Relaxed crystal structures

ZrS5 (Cmcm), relaxed in r2SCAN+D4:
{"group": "Cmcm", "cell": {"a": 3.516, "b": 13.276, "c": 11.627}, "sites": [["Zr", "4c", 0, 0.1735, 0.25], ["S", "4c", 0, 0.8143, 0.25], ["S", "8f", 0, 0.2768, 0.054], ["S", "8f", 0, 0.4463, 0.6603]]}
